Relaxed structures: Ti3AsSe3

Films of Ti3AsSe3 with (0001) faces were cut to different thicknesses. Each has the bulk's composition, and bare surfaces. Indices refer to the conventional cell of the ordered crystal (P63/m). The in-plane lattice was held at the bulk's, and all atoms relaxed.

Ti3AsSe3 (P63/m), relaxed in r2SCAN+rVV10:
{"group": "P6_3/m", "cell": {"a": 9.876, "c": 3.564}, "sites": [["As", "2c", "1/3", "2/3", 0.25], ["Se", "6h", 0.0492, 0.353, 0.75], ["Ti", "6h", 0.1349, 0.6446, 0.75]]}

The (0001) surface of Ti3AsSe3 (P63/m), 3.5 Å film, relaxed in r2SCAN:
14
Lattice="9.9248 0 0 -4.9624 8.5951 0 0 0 14.7536" pbc="T T F"
As 4.962 2.865 5.227
Se -0.939 3.531 6.482
Se 2.374 6.016 6.482
Se -1.435 7.643 6.482
Ti 4.267 1.323 7.022
Ti 6.645 3.033 7.022
Ti 3.975 4.238 7.022
Ti 0.987 4.357 7.731
Ti -1.683 5.562 7.731
Ti 0.696 7.272 7.731
Se 6.397 0.952 8.272
Se 2.588 2.579 8.272
Se 5.902 5.064 8.272
As 0 5.73 9.526

The (0001) surface of Ti3AsSe3 (P63/m), 3.5 Å film, relaxed in PBEsol:
14
Lattice="9.8232 0 0 -4.9116 8.5071 0 0 0 14.7536" pbc="T T F"
As 4.912 2.836 5.096
Se -0.871 3.473 6.615
Se 2.34 6.016 6.615
Se -1.469 7.525 6.615
Ti 4.265 1.295 6.897
Ti 6.569 3.046 6.897
Ti 3.901 4.166 6.897
Ti 1.011 4.341 7.857
Ti -1.658 5.461 7.857
Ti 0.647 7.212 7.857
Se 6.38 0.982 8.138
Se 2.572 2.491 8.138
Se 5.783 5.034 8.138
As 0 5.671 9.657

The (0001) surface of Ti3AsSe3 (P63/m), 5.3 Å film, relaxed in r2SCAN:
21
Lattice="9.9248 0 0 -4.9624 8.5951 0 0 0 16.5071" pbc="T T F"
Se -1.562 3.622 6.051
Se 2.607 5.432 6.051
Se -1.045 8.137 6.051
As 4.962 2.865 6.449
Ti 0.807 3.918 6.863
Ti -1.973 5.937 6.863
Ti 1.166 7.335 6.863
Se 7.078 0.57 8.254
Ti 4.454 1.216 8.254
Se 1.917 2.18 8.254
Ti 6.645 3.249 8.254
Ti 3.788 4.13 8.254
As 0 5.73 8.254
Se 5.892 5.845 8.254
Ti 0.807 3.918 9.644
Ti -1.973 5.937 9.644
Ti 1.166 7.335 9.644
As 4.962 2.865 10.059
Se -1.562 3.622 10.456
Se 2.607 5.432 10.456
Se -1.045 8.137 10.456

The (0001) surface of Ti3AsSe3 (P63/m), 5.3 Å film, relaxed in PBEsol:
21
Lattice="9.8232 0 0 -4.9116 8.5071 0 0 0 16.5071" pbc="T T F"
Se -1.588 3.586 6.06
Se 2.6 5.339 6.06
Se -1.012 8.089 6.06
As 4.912 2.836 6.443
Ti 0.786 3.87 6.863
Ti -1.953 5.892 6.863
Ti 1.167 7.252 6.863
Se 7.018 0.576 8.254
Ti 4.441 1.176 8.254
Se 1.901 2.141 8.254
Ti 6.584 3.258 8.254
Ti 3.71 4.073 8.254
As 0 5.671 8.254
Se 5.816 5.79 8.254
Ti 0.786 3.87 9.644
Ti -1.953 5.892 9.644
Ti 1.167 7.252 9.644
As 4.912 2.836 10.065
Se -1.588 3.586 10.447
Se 2.6 5.339 10.447
Se -1.012 8.089 10.447

The (0001) surface of Ti3AsSe3 (P63/m), 7.0 Å film, relaxed in r2SCAN:
28
Lattice="9.9248 0 0 -4.9624 8.5951 0 0 0 18.2607" pbc="T T F"
Se -1.364 3.445 6.047
Se 2.661 5.691 6.047
Se -1.297 8.054 6.047
As 4.962 2.865 6.183
Ti 0.901 4.16 6.805
Ti -1.81 5.735 6.805
Ti 0.909 7.295 6.805
Ti 4.262 1.237 7.969
Ti 6.722 3.073 7.969
Ti 3.903 4.285 7.969
Se 6.732 0.395 8.3
Se 1.939 2.567 8.3
Se 6.216 5.633 8.3
As 0 5.73 8.482
As 4.962 2.865 9.779
Se -1.254 2.962 9.96
Se 3.024 6.028 9.96
Se -1.77 8.2 9.96
Ti 1.06 4.31 10.292
Ti -1.76 5.522 10.292
Ti 0.7 7.358 10.292
Ti 4.053 1.3 11.455
Ti 6.772 2.86 11.455
Ti 4.061 4.435 11.455
As 0 5.73 12.078
Se 6.259 0.541 12.213
Se 2.302 2.904 12.213
Se 6.326 5.15 12.213

The (0001) surface of Ti3AsSe3 (P63/m), 7.0 Å film, relaxed in PBEsol:
28
Lattice="9.8232 0 0 -4.9116 8.5071 0 0 0 18.2607" pbc="T T F"
Se -1.366 3.388 6.098
Se 2.661 5.63 6.098
Se -1.295 7.996 6.098
As 4.912 2.836 6.256
Ti 0.904 4.099 6.839
Ti -1.814 5.675 6.839
Ti 0.91 7.241 6.839
Ti 4.229 1.17 8.032
Ti 6.696 3.078 8.032
Ti 3.81 4.26 8.032
Se 6.685 0.409 8.354
Se 1.924 2.513 8.354
Se 6.126 5.584 8.354
As 0 5.671 8.476
As 4.912 2.836 9.784
Se -1.215 2.923 9.907
Se 2.988 5.994 9.907
Se -1.773 8.098 9.907
Ti 1.102 4.247 10.229
Ti -1.784 5.429 10.229
Ti 0.682 7.338 10.229
Ti 4.001 1.266 11.422
Ti 6.726 2.832 11.422
Ti 4.008 4.409 11.422
As 0 5.671 12.004
Se 6.206 0.511 12.163
Se 2.251 2.877 12.163
Se 6.277 5.119 12.163

The (0001) surface of Ti3AsSe3 (P63/m), 8.8 Å film, relaxed in r2SCAN+rVV10:
35
Lattice="9.8762 0 0 -4.9381 8.5531 0 0 0 20.0143" pbc="T T F"
Se -1.447 3.505 6.018
Se 2.626 5.548 6.018
Se -1.179 8.053 6.018
As 4.938 2.851 6.365
Ti 0.858 4.055 6.845
Ti -1.855 5.782 6.845
Ti 0.997 7.269 6.845
Ti 4.34 1.159 8.104
Ti 6.702 3.179 8.104
Ti 3.772 4.215 8.104
Se 6.861 0.484 8.237
Se 1.926 2.369 8.237
Se 6.026 5.7 8.237
As 0 5.702 8.404
As 4.938 2.851 10.007
Se -1.396 3.083 10.007
Ti 1.085 4.027 10.007
Ti -1.993 5.599 10.007
Se 2.966 5.803 10.007
Ti 0.908 7.479 10.007
Se -1.57 8.221 10.007
As 0 5.702 11.61
Se 6.861 0.484 11.777
Se 1.926 2.369 11.777
Se 6.026 5.7 11.777
Ti 4.34 1.159 11.91
Ti 6.702 3.179 11.91
Ti 3.772 4.215 11.91
Ti 0.858 4.055 13.169
Ti -1.855 5.782 13.169
Ti 0.997 7.269 13.169
As 4.938 2.851 13.649
Se -1.447 3.505 13.996
Se 2.626 5.548 13.996
Se -1.179 8.053 13.996
